Relaxed structures: Im-3m Mo(110) on P63/mmc Lu(10-11)

6 cells of Mo(110) on 2 of Lu(10-11), with [001] along [2-1-1-3]; the film is strained by +4.2% and −0.3% in the plane and −1.5% along its normal. The learned potential PET-MAD placed the film on the substrate, for up to three pairs of terminations. DFT then relaxed up to 6 Å on each side of the interface, with the rest of the substrate held and the rest of the film rigid, and the same atoms of each slab alone.

The interface (Lu20Mo36), relaxed in r2SCAN+rVV10:
56
Lattice="1.7499 6.2451 0 -6.9997 0 0 0 0 38.4" pbc="T T F"
Lu -3.495 1.165 7.313
Lu 0.005 1.165 7.313
Lu -3.498 4.534 7.757
Lu 0.002 4.534 7.757
Lu -5.249 2.598 9.784
Lu -1.749 2.598 9.784
Lu -5.247 5.961 10.261
Lu -1.747 5.961 10.261
Lu -3.5 4.006 12.404
Lu 0 4.006 12.404
Lu -5.25 1.129 12.846
Lu -1.75 1.129 12.846
Lu -5.25 5.491 15.043
Lu -1.76 5.478 15.053
Lu -3.465 2.546 15.421
Lu 0.017 2.557 15.422
Lu -5.3 0.703 17.814
Lu -1.706 0.558 17.876
Lu -5.095 4.021 18.013
Lu -1.597 4.05 18.065
Mo -3.615 0.303 20.377
Mo -0.932 1.543 20.427
Mo -5.403 2.438 20.403
Mo -2.867 3.389 20.435
Mo -0.065 4.676 20.421
Mo -4.494 5.605 20.363
Mo -5.807 0.906 22.53
Mo -0.581 2.978 22.549
Mo -2.304 5.073 22.548
Mo -3.191 1.94 22.557
Mo -4.933 4.036 22.55
Mo 0.318 6.116 22.558
Mo -3.629 0.376 24.729
Mo -0.991 1.431 24.729
Mo -5.381 2.464 24.728
Mo -2.753 3.5 24.727
Mo -0.122 4.558 24.732
Mo -4.496 5.585 24.731
Mo -5.811 0.903 26.92
Mo -3.187 1.944 26.92
Mo -0.562 2.985 26.92
Mo -4.937 4.025 26.92
Mo -2.312 5.066 26.92
Mo 0.313 6.107 26.92
Mo -3.625 0.38 29.118
Mo -1 1.421 29.118
Mo -5.375 2.462 29.118
Mo -2.75 3.503 29.118
Mo -0.125 4.543 29.118
Mo -4.5 5.584 29.118
Mo -5.815 0.905 31.188
Mo -3.191 1.946 31.188
Mo -0.566 2.986 31.188
Mo -4.941 4.027 31.188
Mo -2.316 5.068 31.188
Mo 0.309 6.109 31.188

The slab of P63/mmc Lu(10-11) alone (Lu20), relaxed in r2SCAN+rVV10:
20
Lattice="1.7499 6.2451 0 -6.9997 0 0 0 0 24" pbc="T T F"
Lu -3.495 1.165 6.689
Lu 0.005 1.165 6.689
Lu -3.498 4.534 7.132
Lu 0.002 4.534 7.132
Lu -5.249 2.598 9.16
Lu -1.749 2.598 9.16
Lu -5.247 5.961 9.636
Lu -1.747 5.961 9.636
Lu -3.5 4.006 11.779
Lu 0 4.006 11.779
Lu -5.25 1.129 12.221
Lu -1.75 1.129 12.221
Lu -5.256 5.468 14.421
Lu -1.756 5.468 14.42
Lu -3.503 2.565 14.88
Lu -0.003 2.565 14.88
Lu -5.257 0.667 16.959
Lu -1.757 0.667 16.959
Lu -5.258 4.08 17.379
Lu -1.759 4.081 17.378

The strained slab of Im-3m Mo(110) alone (Mo36), relaxed in r2SCAN+rVV10:
36
Lattice="1.7499 6.2451 0 -6.9997 0 0 0 0 24" pbc="T T F"
Mo -3.613 0.366 6.628
Mo -0.989 1.407 6.628
Mo -5.363 2.447 6.628
Mo -2.738 3.488 6.628
Mo -0.113 4.529 6.628
Mo -4.488 5.57 6.628
Mo -5.8 0.886 8.702
Mo -3.175 1.927 8.701
Mo -0.55 2.968 8.701
Mo -4.925 4.009 8.702
Mo -2.3 5.05 8.702
Mo 0.325 6.091 8.702
Mo -3.613 0.366 10.897
Mo -0.988 1.407 10.897
Mo -5.363 2.447 10.897
Mo -2.738 3.488 10.897
Mo -0.113 4.529 10.897
Mo -4.488 5.57 10.897
Mo -5.8 0.886 13.088
Mo -3.175 1.927 13.088
Mo -0.55 2.968 13.088
Mo -4.925 4.009 13.088
Mo -2.3 5.05 13.088
Mo 0.325 6.091 13.088
Mo -3.613 0.364 15.287
Mo -0.988 1.405 15.287
Mo -5.363 2.446 15.287
Mo -2.738 3.486 15.287
Mo -0.113 4.527 15.287
Mo -4.488 5.568 15.287
Mo -5.804 0.888 17.357
Mo -3.179 1.929 17.357
Mo -0.554 2.97 17.357
Mo -4.929 4.011 17.357
Mo -2.304 5.052 17.357
Mo 0.321 6.093 17.357
